Relaxed structures from a DFT study of W on Hf's site near the interface of amorphous HfO2 on amorphous InGa3Zn2O8

They can include metastable forms and reference structures, such as a clean host or a free molecule. Learned potentials proposed many of the starting structures, and made any amorphous part.

A periodic cell (Ga30Hf39In10O160WZn20, charge +2), relaxed in r2SCAN:
260
Lattice="11 0 0 0 11 0 0 0 25.96" pbc="T T T"
O 6.071 8.302 0.001
Ga 0.823 4.851 0.181
O 0.642 1.338 0.373
Ga 1.758 9.357 0.538
O 4.298 -0.001 0.681
O 4.373 6.064 0.711
O 0.426 8.099 0.837
O 3.421 8.457 0.826
O 10.225 5.835 0.928
Zn 4.821 1.926 1.03
In 9.749 2.408 1.097
O 7.616 9.885 1.227
Zn 7.277 0.793 1.695
O 1.81 5.508 1.655
O 7.074 5.779 1.792
Zn 7.025 7.931 1.832
In 9.752 9.771 1.792
O 1.047 10.377 1.932
Ga 1.425 1.282 2.127
Ga 4.496 9.79 2.107
O 3.173 2.034 2.171
O 6.317 2.495 2.208
Ga 0.495 6.769 2.244
O 8.955 7.759 2.322
O 0.582 3.011 2.376
O 9.296 0.814 2.471
Ga 8.875 5.615 2.525
O 8.931 3.72 2.559
In 3.438 6.774 2.559
Zn 2.593 3.833 2.69
Zn 5.957 4.369 2.72
O 5.201 8.087 2.866
O 5.77 0.006 2.997
O 1.701 7.871 3.106
O 4.197 4.883 3.37
O 10.583 5.81 3.542
O 3.329 10.162 3.476
Zn 4.064 1.004 3.704
Zn 7.798 2.682 3.737
Ga 1.493 9.663 3.729
Ga 0.111 4.056 3.868
O 10.311 9.608 3.934
O 1.181 0.753 4.066
O 8.182 6.051 4.286
In 10.111 0.732 4.522
In 9.086 7.929 4.496
Ga 6.751 10.649 4.481
O 1.849 4.24 4.553
Ga 5.476 7.915 4.727
O 7.13 8.886 4.669
O 6.506 3.683 4.809
O 8.03 0.987 4.946
O 3.414 6.858 4.88
O 10.165 2.955 5.014
O 3.698 1.987 5.248
Ga 3.401 5.014 5.185
Ga 7.206 5.2 5.537
O 1.605 9.293 5.58
O 5.883 6.444 5.699
O 5.882 0.228 5.985
In 1.928 1.241 6.022
Zn 5.097 2.919 6.118
Ga 2.746 8.008 6.133
O 4.568 8.681 6.319
O 10.831 0.303 6.549
O 9.745 7.88 6.458
Zn 0.034 9.283 6.72
Ga 7.465 1.063 6.815
Ga 10.433 3.378 6.796
O 4.093 4.517 6.827
Ga 4.744 10.359 7.121
O 7.929 5.152 7.236
O 1.061 2.656 7.289
O 10.519 5.125 7.299
Zn 5.65 7.196 7.42
O 3.034 10.996 7.385
O 6.339 2.357 7.505
O 9.096 2.279 7.573
Ga 9.111 6.595 7.62
O 2.018 7.429 7.716
O 8.343 10.707 7.77
Ga 9.951 0.591 8.221
O 7.406 7.616 8.221
Zn 0.908 5.87 8.296
O 5.807 10.414 8.597
In 7.708 3.596 8.678
O 0.382 9.826 8.668
Ga 4.202 4.651 8.781
O 4.539 6.636 8.884
Ga 7.45 9.389 8.859
Ga 2.201 10.331 8.905
Zn 1.754 2.658 9.014
O 3.767 2.852 9.126
Zn 5.447 1.555 9.151
O 10.197 6.891 9.211
Ga 2.845 7.38 9.453
O 6.014 4.607 9.581
O 2.361 5.454 9.597
O 3.474 9.167 9.554
O 1.935 0.775 9.961
O 9.904 0.994 10.046
Ga 10.714 8.687 10.029
O 7.165 2.031 10.056
O 8.939 9.318 10.135
In 6.316 6.624 10.205
O 8.858 4.157 10.443
O 6.416 8.818 10.476
O 1.338 7.838 10.603
Ga 9.551 5.87 10.688
Ga 4.864 9.884 10.679
O 4.826 0.705 10.755
O 1.13 3.136 10.757
Ga 8.291 0.919 11.005
Zn 0.486 0.449 11.152
In 3.302 1.991 11.204
O 8.142 6.854 11.197
Ga 1.841 4.795 11.419
Zn 7.198 3.464 11.534
O 3.549 4.022 11.673
O 10.97 5.316 11.697
Ga 7.941 8.798 11.696
O 5.064 6.678 11.876
O 0.086 9.603 11.864
In 10.255 3.142 12.02
O 7.674 10.674 12.208
O 4.507 9.368 12.39
O 8.328 2.1 12.488
Ga 4.727 5.054 12.538
Ga 1.135 8.04 12.502
O 10.964 1.294 12.826
O 2.108 6.324 12.829
O 2.798 0.939 12.928
O 6.245 4.131 12.984
Zn 5.679 8.054 13.193
O 1.293 3.725 13.325
O 10.585 7.402 13.415
O 7.581 8.245 13.395
Zn 10.366 10.408 13.468
Zn 3.445 10.222 13.632
O 9.711 4.186 13.832
Hf 0.248 5.515 13.878
Hf 7.405 0.808 14.079
Hf 1.546 1.943 14.099
O 2.098 8.617 14.076
O 4.302 5.231 14.389
Zn 8.918 7.447 14.531
O 5.716 2.031 14.716
Hf 3.176 6.913 14.711
O 8.916 10.68 14.727
Hf 5.762 4.022 15.048
O 4.916 7.936 14.978
O 0.535 10.815 15.059
O 8.448 2.137 15.34
O 6.117 10.617 15.268
O 1.664 5.656 15.377
O 3.01 2.42 15.513
O 3.3 10.564 15.535
O 7.352 5.059 15.62
O 10.084 5.943 15.635
O 0.364 2.233 15.75
Hf 9.153 4.073 15.83
Hf 9.932 0.856 16.096
Hf 4.596 0.979 16.107
Hf 1.565 9.463 16.144
O 7.956 7.865 16.168
Hf 6.173 8.859 16.404
O 2.693 7.662 16.609
O 10.995 8.113 16.715
O 5.425 3.984 17.056
O 10.965 4.127 17.1
Hf 0.689 6.211 17.082
Hf 1.821 2.996 17.151
O 10.121 10.387 17.493
O 5.946 1.222 17.612
O 5.485 7.193 17.564
Hf 9.139 8.497 17.735
O 8.449 4.289 17.763
Hf 6.855 5.63 17.811
O 9.523 1.849 17.88
O 3.501 1.889 17.905
O 4.945 9.724 17.911
O 7.499 9.708 17.881
O 2.166 10.068 17.907
O 2.196 4.83 18.029
Hf 3.695 8.085 18.413
O 1.053 1.764 18.56
O 8.241 6.861 18.715
Hf 5.278 2.851 18.794
Hf 10.05 3.663 18.925
O 10.761 5.779 18.94
O 1.666 7.519 19.009
Hf 10.075 0.429 19.236
Hf 6.407 10.935 19.182
Hf 2.676 0.498 19.296
O 6.124 4.762 19.477
O 10.136 8.449 19.557
O 3.855 6.46 19.678
O 6.912 2.108 19.8
Hf 1.789 5.622 19.919
O 4.629 0.926 20.014
O 3.284 9.409 20.098
O 8.354 10.815 20.103
O 0.78 10.795 20.181
O 0.757 3.895 20.33
O 8.892 4.552 20.359
O 9.873 2.083 20.452
O 4.206 3.443 20.454
Hf 9.457 6.538 20.456
Hf 0.968 8.786 20.5
O 6.126 9.739 20.896
O 2.38 1.571 21.145
Hf 4.743 5.344 21.17
Hf 7.554 3.306 21.267
O 0.4 6.809 21.296
O 8.044 7.711 21.363
Hf 0.575 2.271 21.502
O 2.664 5.618 21.765
Hf 4.372 9.041 21.821
Hf 8.088 9.668 21.784
O 10.244 9.497 21.931
Hf 4.222 1.968 21.971
O 5.277 7.195 22.044
O 6.616 4.944 22.066
O 2.276 8.47 22.171
O 6.211 2.152 22.521
O 9.123 5.812 22.611
O 4.248 10.903 22.583
O 8.676 2.805 22.903
O 4.21 3.954 22.91
Hf 7.221 6.738 22.985
Hf 1.59 6.797 23.05
O 0.492 3.466 23.104
O 0.437 0.943 23.231
O 7.079 8.797 23.466
O 8.653 10.789 23.484
Hf 10.662 10.164 23.733
Hf 9.689 4.316 23.803
O 0.297 8.213 23.966
O 3.191 1.712 24.061
O 4.226 8.826 24.163
Hf 7.098 2.245 24.403
O 3.132 6.46 24.417
O 0.29 5.803 24.513
O 5.679 6.072 24.555
Hf 3.902 10.876 24.601
O 6.057 0.346 24.711
Hf 1.27 2.176 24.659
Hf 4.111 4.458 24.746
O 8.277 6.827 24.88
O 1.911 10.293 24.941
O 8.005 4.02 24.977
Hf 7.503 9.998 25.076
O 5.426 3.083 25.44
O 2.311 3.862 25.44
W 4.554 7.434 25.405
Hf 10.13 7.358 25.377
O 10.651 3.486 25.508
O 9.6 9.468 25.493
O 8.212 1.312 25.865
Zn 7.2 5.467 25.892

A periodic cell (Ga30Hf39In10O160WZn20, charge +2), relaxed in HSE06:
260
Lattice="11 0 0 0 11 0 0 0 25.96" pbc="T T T"
O 6.054 8.302 0.002
Ga 0.814 4.861 0.166
O 0.636 1.348 0.379
Ga 1.749 9.358 0.543
O 4.307 0.006 0.678
O 4.352 6.086 0.702
O 0.428 8.095 0.83
O 3.418 8.469 0.817
O 10.217 5.848 0.92
Zn 4.807 1.938 1.03
In 9.748 2.412 1.099
O 7.622 9.889 1.211
O 1.798 5.505 1.644
Zn 7.275 0.797 1.683
O 7.081 5.784 1.796
Zn 7.024 7.933 1.837
In 9.739 9.777 1.799
O 1.026 10.377 1.933
Ga 1.413 1.281 2.133
Ga 4.49 9.798 2.104
O 3.157 2.035 2.173
O 6.305 2.494 2.211
Ga 0.489 6.765 2.234
O 8.957 7.774 2.334
O 0.57 3 2.389
O 9.293 0.818 2.47
O 8.92 3.72 2.549
Ga 8.876 5.613 2.533
In 3.429 6.781 2.548
Zn 2.579 3.84 2.684
Zn 5.953 4.375 2.725
O 5.184 8.094 2.865
O 5.763 0.004 2.997
O 1.698 7.868 3.089
O 4.185 4.9 3.358
O 10.584 5.796 3.524
O 3.311 10.17 3.455
Zn 4.044 1.005 3.7
Zn 7.789 2.684 3.734
Ga 1.485 9.659 3.722
Ga 0.111 4.052 3.871
O 10.29 9.618 3.933
O 1.171 0.748 4.077
O 8.197 6.06 4.294
In 10.105 0.732 4.521
O 1.848 4.251 4.548
In 9.066 7.946 4.498
Ga 6.742 10.653 4.479
Ga 5.462 7.918 4.723
O 7.114 8.891 4.655
O 6.507 3.702 4.804
O 8.025 0.984 4.945
O 3.415 6.87 4.875
O 10.173 2.952 5.018
Ga 3.394 5.032 5.172
O 3.694 1.966 5.263
Ga 7.21 5.215 5.537
O 1.589 9.276 5.564
O 5.887 6.456 5.695
O 5.88 0.225 5.983
In 1.92 1.243 6.022
Zn 5.09 2.93 6.115
Ga 2.744 8.016 6.126
O 4.56 8.689 6.308
O 9.734 7.881 6.449
O 10.809 0.301 6.549
Zn 0.028 9.286 6.72
Ga 7.451 1.063 6.809
Ga 10.431 3.379 6.797
O 4.084 4.529 6.811
Ga 4.737 10.363 7.114
O 7.935 5.154 7.232
O 1.045 2.632 7.296
O 10.522 5.122 7.296
Zn 5.651 7.205 7.418
O 3.021 10.985 7.374
O 6.339 2.36 7.503
O 9.086 2.294 7.575
Ga 9.112 6.596 7.615
O 2.028 7.427 7.706
O 8.326 10.72 7.772
Ga 9.927 0.612 8.206
O 7.404 7.623 8.212
Zn 0.902 5.889 8.29
O 5.8 10.405 8.586
In 7.698 3.605 8.681
O 0.397 9.814 8.669
Ga 4.203 4.667 8.767
O 4.534 6.649 8.884
Ga 7.447 9.388 8.85
Ga 2.2 10.339 8.905
Zn 1.764 2.66 9.014
O 3.767 2.874 9.129
Zn 5.452 1.572 9.157
O 10.189 6.886 9.208
Ga 2.84 7.386 9.444
O 6.012 4.635 9.544
O 2.362 5.46 9.591
O 3.46 9.173 9.563
O 1.939 0.782 9.961
O 9.892 0.983 10.029
Ga 10.717 8.687 10.022
O 7.161 2.055 10.069
O 8.939 9.311 10.124
In 6.308 6.629 10.207
O 8.853 4.162 10.442
O 6.413 8.821 10.465
O 1.333 7.829 10.6
O 4.809 0.704 10.736
Ga 9.546 5.868 10.685
Ga 4.86 9.886 10.671
O 1.118 3.147 10.755
Ga 8.292 0.941 11.001
Zn 0.474 0.451 11.133
In 3.305 1.993 11.2
O 8.135 6.857 11.173
Ga 1.839 4.801 11.405
Zn 7.24 3.482 11.566
O 3.535 4.014 11.682
O 10.964 5.319 11.698
Ga 7.937 8.812 11.675
O 5.081 6.656 11.883
O 0.091 9.598 11.852
In 10.281 3.148 12.042
O 7.675 10.694 12.195
O 4.517 9.371 12.381
O 8.365 2.105 12.488
Ga 4.721 5.039 12.543
Ga 1.134 8.032 12.496
O 10.997 1.295 12.822
O 2.105 6.32 12.825
O 2.825 0.958 12.929
O 6.228 4.108 12.997
Zn 5.685 8.054 13.185
O 1.285 3.724 13.334
O 10.593 7.403 13.417
O 7.589 8.256 13.366
Zn 10.397 10.42 13.465
Zn 3.447 10.223 13.618
O 9.714 4.192 13.835
Hf 0.254 5.518 13.877
Hf 7.421 0.803 14.083
Hf 1.57 1.947 14.102
O 2.105 8.613 14.066
O 4.302 5.229 14.39
Zn 8.921 7.474 14.513
O 5.737 2.027 14.739
Hf 3.182 6.915 14.707
O 8.933 10.687 14.718
O 4.926 7.928 14.973
Hf 5.75 4.016 15.063
O 0.54 10.798 15.068
O 8.476 2.132 15.339
O 6.132 10.615 15.273
O 1.667 5.67 15.373
O 3.034 2.427 15.516
O 3.304 10.569 15.525
O 7.342 5.045 15.633
O 10.093 5.934 15.636
O 0.403 2.208 15.76
Hf 9.151 4.078 15.829
Hf 9.949 0.85 16.097
Hf 4.608 0.967 16.112
Hf 1.583 9.452 16.145
O 7.974 7.883 16.157
Hf 6.18 8.847 16.409
O 2.712 7.665 16.603
O 0.008 8.105 16.726
O 5.431 3.981 17.078
O 10.967 4.112 17.094
Hf 0.684 6.194 17.078
Hf 1.832 2.984 17.154
O 10.106 10.381 17.495
O 5.947 1.209 17.623
O 5.502 7.179 17.565
Hf 9.143 8.489 17.737
O 8.458 4.282 17.764
Hf 6.855 5.604 17.829
O 9.544 1.843 17.88
O 3.508 1.878 17.903
O 4.951 9.706 17.907
O 7.494 9.685 17.892
O 2.181 10.059 17.903
O 2.186 4.826 18.022
Hf 3.703 8.071 18.413
O 1.068 1.75 18.559
O 8.247 6.848 18.712
Hf 5.279 2.829 18.807
Hf 10.06 3.655 18.926
O 10.768 5.767 18.943
O 1.679 7.509 19.012
Hf 10.086 0.425 19.235
Hf 6.411 10.92 19.185
Hf 2.677 0.489 19.294
O 6.15 4.725 19.505
O 10.139 8.432 19.559
O 3.86 6.432 19.668
O 6.909 2.092 19.814
Hf 1.789 5.617 19.915
O 4.626 0.921 20.013
O 3.3 9.393 20.093
O 8.363 10.805 20.096
O 0.79 10.776 20.166
O 0.764 3.888 20.327
O 9.902 2.07 20.446
O 8.903 4.538 20.362
O 4.214 3.438 20.463
Hf 9.457 6.531 20.452
Hf 0.968 8.773 20.496
O 6.135 9.744 20.905
O 2.381 1.563 21.143
Hf 4.73 5.342 21.183
Hf 7.521 3.333 21.258
O 0.403 6.804 21.293
O 8.054 7.713 21.366
Hf 0.583 2.272 21.506
O 2.662 5.625 21.762
Hf 4.376 9.047 21.818
Hf 8.101 9.668 21.781
O 10.255 9.501 21.93
Hf 4.218 1.964 21.975
O 5.273 7.203 22.037
O 6.598 4.961 22.08
O 2.276 8.47 22.163
O 6.198 2.172 22.526
O 9.111 5.811 22.609
O 4.247 10.902 22.591
O 8.649 2.825 22.891
O 4.193 3.954 22.911
Hf 1.592 6.805 23.049
Hf 7.218 6.751 22.983
O 0.479 3.461 23.109
O 0.442 0.946 23.236
O 7.087 8.809 23.462
O 8.669 10.784 23.482
Hf 10.674 10.164 23.731
Hf 9.679 4.315 23.797
O 0.301 8.215 23.966
O 3.181 1.707 24.066
O 4.217 8.825 24.168
Hf 7.082 2.265 24.403
O 3.133 6.467 24.413
O 0.283 5.808 24.506
O 5.667 6.089 24.561
Hf 3.9 10.877 24.605
O 6.062 0.356 24.707
Hf 1.264 2.184 24.665
Hf 4.099 4.476 24.739
O 8.275 6.842 24.873
O 8.002 4.029 24.974
O 1.91 10.298 24.953
Hf 7.516 10.015 25.064
O 5.412 3.102 25.439
O 2.303 3.871 25.431
W 4.552 7.447 25.405
Hf 10.13 7.365 25.373
O 10.644 3.491 25.511
O 9.61 9.472 25.491
O 8.208 1.331 25.86
Zn 7.209 5.483 25.891

A periodic cell (Ga30Hf39In10O160WZn20, charge +2), relaxed in HSE06:
260
Lattice="11 0 0 0 11 0 0 0 25.96" pbc="T T T"
O 6.054 8.3 0.004
Ga 0.814 4.859 0.168
O 0.636 1.347 0.381
Ga 1.75 9.357 0.545
O 4.307 0.005 0.679
O 4.352 6.084 0.703
O 0.429 8.093 0.831
O 3.418 8.467 0.819
O 10.217 5.846 0.922
Zn 4.807 1.937 1.032
In 9.748 2.41 1.101
O 7.622 9.887 1.213
O 1.798 5.504 1.645
Zn 7.275 0.796 1.684
O 7.081 5.783 1.797
Zn 7.025 7.932 1.839
In 9.739 9.776 1.801
O 1.026 10.375 1.935
Ga 1.413 1.28 2.134
Ga 4.491 9.796 2.105
O 3.157 2.034 2.175
O 6.305 2.493 2.213
Ga 0.489 6.764 2.236
O 8.957 7.773 2.335
O 0.57 2.998 2.391
O 9.293 0.817 2.472
Ga 8.876 5.612 2.534
In 3.429 6.78 2.55
O 8.92 3.718 2.551
Zn 2.579 3.839 2.686
Zn 5.953 4.374 2.726
O 5.184 8.093 2.867
O 5.763 0.002 2.999
O 1.699 7.867 3.091
O 4.185 4.899 3.36
O 10.584 5.794 3.526
O 3.311 10.169 3.457
Zn 4.044 1.004 3.702
Zn 7.79 2.682 3.736
Ga 1.485 9.658 3.723
Ga 0.112 4.051 3.873
O 10.29 9.617 3.935
O 1.171 0.747 4.079
O 8.197 6.059 4.295
In 10.105 0.731 4.522
O 1.849 4.249 4.55
In 9.067 7.945 4.5
Ga 6.742 10.652 4.48
Ga 5.462 7.917 4.724
O 7.114 8.89 4.657
O 6.507 3.701 4.806
O 8.025 0.983 4.947
O 3.415 6.869 4.877
O 10.173 2.951 5.019
Ga 3.394 5.03 5.173
O 3.694 1.965 5.265
Ga 7.21 5.213 5.538
O 1.589 9.275 5.566
O 5.888 6.455 5.697
O 5.88 0.224 5.985
In 1.92 1.242 6.024
Zn 5.09 2.929 6.117
Ga 2.744 8.014 6.128
O 4.56 8.688 6.309
O 9.734 7.88 6.45
O 10.809 0.3 6.551
Zn 0.028 9.285 6.721
Ga 7.451 1.062 6.811
Ga 10.431 3.377 6.799
O 4.084 4.527 6.813
Ga 4.737 10.362 7.116
O 7.936 5.153 7.234
O 1.045 2.631 7.297
O 10.522 5.121 7.298
Zn 5.651 7.203 7.42
O 3.021 10.984 7.375
O 6.339 2.359 7.504
O 9.087 2.293 7.576
Ga 9.112 6.594 7.617
O 2.028 7.426 7.708
O 8.326 10.719 7.774
Ga 9.928 0.61 8.207
O 7.404 7.621 8.214
Zn 0.902 5.888 8.293
O 5.8 10.404 8.587
In 7.698 3.604 8.682
O 0.397 9.813 8.67
Ga 4.203 4.666 8.769
O 4.535 6.648 8.886
Ga 7.447 9.387 8.852
Ga 2.2 10.338 8.906
Zn 1.764 2.66 9.016
O 3.767 2.873 9.13
Zn 5.452 1.571 9.158
O 10.189 6.885 9.21
Ga 2.84 7.385 9.446
O 6.012 4.633 9.545
O 2.362 5.458 9.593
O 3.46 9.172 9.564
O 1.939 0.781 9.963
O 9.892 0.982 10.031
Ga 10.717 8.687 10.024
O 7.161 2.054 10.07
O 8.939 9.31 10.125
In 6.308 6.628 10.208
O 8.854 4.161 10.443
O 6.413 8.82 10.467
O 1.333 7.828 10.601
O 4.809 0.702 10.737
Ga 9.546 5.867 10.687
Ga 4.861 9.885 10.673
O 1.118 3.146 10.757
Ga 8.292 0.94 11.003
Zn 0.474 0.451 11.134
In 3.305 1.992 11.201
O 8.135 6.856 11.174
Ga 1.839 4.8 11.408
Zn 7.24 3.481 11.568
O 3.535 4.013 11.684
O 10.964 5.318 11.7
Ga 7.937 8.811 11.677
O 5.081 6.655 11.884
O 0.091 9.597 11.854
In 10.281 3.147 12.044
O 7.675 10.692 12.197
O 4.517 9.37 12.382
O 8.365 2.104 12.489
Ga 4.721 5.038 12.545
Ga 1.134 8.031 12.497
O 10.998 1.295 12.824
O 2.106 6.319 12.827
O 2.826 0.958 12.931
O 6.228 4.107 12.998
Zn 5.685 8.053 13.186
O 1.286 3.723 13.335
O 10.594 7.402 13.419
O 7.589 8.255 13.367
Zn 10.398 10.419 13.466
Zn 3.447 10.222 13.62
O 9.715 4.191 13.836
Hf 0.254 5.517 13.879
Hf 7.421 0.802 14.085
Hf 1.57 1.947 14.104
O 2.105 8.612 14.067
O 4.302 5.228 14.392
Zn 8.921 7.473 14.515
O 5.737 2.026 14.741
Hf 3.182 6.914 14.709
O 8.933 10.687 14.719
O 4.926 7.927 14.975
Hf 5.751 4.015 15.065
O 0.54 10.797 15.07
O 8.477 2.131 15.341
O 6.133 10.614 15.275
O 1.667 5.669 15.375
O 3.034 2.426 15.518
O 3.305 10.568 15.527
O 7.342 5.044 15.635
O 10.093 5.934 15.637
O 0.403 2.208 15.761
Hf 9.151 4.077 15.83
Hf 9.95 0.849 16.099
Hf 4.608 0.966 16.113
Hf 1.583 9.451 16.147
O 7.974 7.882 16.159
Hf 6.18 8.846 16.41
O 2.712 7.664 16.604
O 0.008 8.104 16.728
O 5.432 3.98 17.079
O 10.967 4.111 17.096
Hf 0.684 6.193 17.079
Hf 1.832 2.983 17.156
O 10.106 10.38 17.497
O 5.947 1.208 17.625
O 5.502 7.178 17.567
Hf 9.143 8.488 17.739
O 8.459 4.281 17.765
Hf 6.855 5.603 17.831
O 9.544 1.842 17.882
O 3.508 1.877 17.905
O 4.952 9.705 17.909
O 7.494 9.684 17.894
O 2.181 10.058 17.905
O 2.186 4.825 18.024
Hf 3.703 8.07 18.415
O 1.069 1.749 18.561
O 8.247 6.847 18.714
Hf 5.279 2.828 18.809
Hf 10.06 3.654 18.928
O 10.768 5.766 18.945
O 1.679 7.508 19.014
Hf 10.086 0.424 19.236
Hf 6.411 10.919 19.187
Hf 2.677 0.488 19.296
O 6.15 4.724 19.506
O 10.139 8.431 19.561
O 3.86 6.431 19.67
O 6.909 2.091 19.816
Hf 1.789 5.616 19.917
O 4.626 0.92 20.015
O 3.3 9.392 20.094
O 8.363 10.804 20.097
O 0.79 10.775 20.168
O 0.764 3.886 20.329
O 9.902 2.069 20.448
O 8.903 4.537 20.364
O 4.215 3.437 20.465
Hf 9.458 6.53 20.454
Hf 0.968 8.772 20.498
O 6.135 9.743 20.907
O 2.381 1.562 21.145
Hf 4.73 5.341 21.185
Hf 7.521 3.332 21.259
O 0.403 6.803 21.295
O 8.054 7.712 21.368
Hf 0.583 2.271 21.507
O 2.663 5.624 21.764
Hf 4.376 9.046 21.82
Hf 8.101 9.668 21.783
O 10.255 9.5 21.932
Hf 4.218 1.963 21.977
O 5.273 7.202 22.039
O 6.598 4.96 22.082
O 2.276 8.469 22.164
O 6.199 2.171 22.528
O 9.111 5.809 22.61
O 4.247 10.901 22.593
O 8.649 2.824 22.893
O 4.193 3.953 22.913
Hf 7.218 6.75 22.985
O 0.479 3.46 23.111
Hf 1.592 6.804 23.05
O 0.442 0.945 23.238
O 7.088 8.808 23.464
O 8.669 10.783 23.484
Hf 10.674 10.163 23.733
Hf 9.679 4.314 23.799
O 0.301 8.214 23.967
O 3.181 1.706 24.067
O 4.217 8.824 24.17
Hf 7.082 2.264 24.404
O 3.133 6.466 24.415
O 0.283 5.807 24.508
O 5.667 6.088 24.562
Hf 3.9 10.876 24.607
O 6.062 0.355 24.709
Hf 1.264 2.183 24.667
Hf 4.099 4.476 24.741
O 8.276 6.841 24.875
O 8.002 4.028 24.976
O 1.911 10.296 24.955
Hf 7.517 10.014 25.066
O 5.412 3.101 25.441
O 2.303 3.87 25.432
W 4.552 7.446 25.407
Hf 10.13 7.364 25.375
O 10.645 3.49 25.513
O 9.61 9.471 25.494
O 8.208 1.33 25.861
Zn 7.209 5.482 25.892
